Relaxed structures from a DFT study of gaseous Si(O)MeF; name: fluoro(methyl)oxosilicon

They can include metastable forms and fragments. An ion may have rearranged or come apart. Learned potentials proposed many of the starting structures.

The neutral form of Si(O)MeF (1 C, 1 F, 3 H, 1 O and 1 Si atoms, singlet), relaxed in ωB97X-D3(BJ):
7
pbc="F F F"
Si -0.722 0.242 -0.666
O -0.907 -0.093 -2.125
C 0.638 -0.25 0.474
H 1.14 0.641 0.859
H 0.227 -0.791 1.33
H 1.357 -0.879 -0.05
F -1.732 1.131 0.178

The cation of Si(O)MeF (1 C, 1 F, 3 H, 1 O and 1 Si atoms, charge +1, doublet), relaxed in ωB97X-D3(BJ):
7
pbc="F F F"
Si -0.801 0.156 -0.46
O -1.058 -0.424 -1.952
C 0.738 -0.134 0.437
H 1.15 0.832 0.751
H 0.516 -0.729 1.331
H 1.451 -0.664 -0.199
F -1.995 0.962 0.092

The anion of Si(O)MeF (1 C, 1 F, 3 H, 1 O and 1 Si atoms, charge -1, doublet), relaxed in ωB97X-D3(BJ):
7
pbc="F F F"
Si -0.205 0.787 -0.795
O 1.085 1.569 -1.181
C 0.057 -0.768 0.292
H 0.712 -1.478 -0.222
H -0.892 -1.26 0.525
H 0.54 -0.465 1.23
F -1.297 1.615 0.153
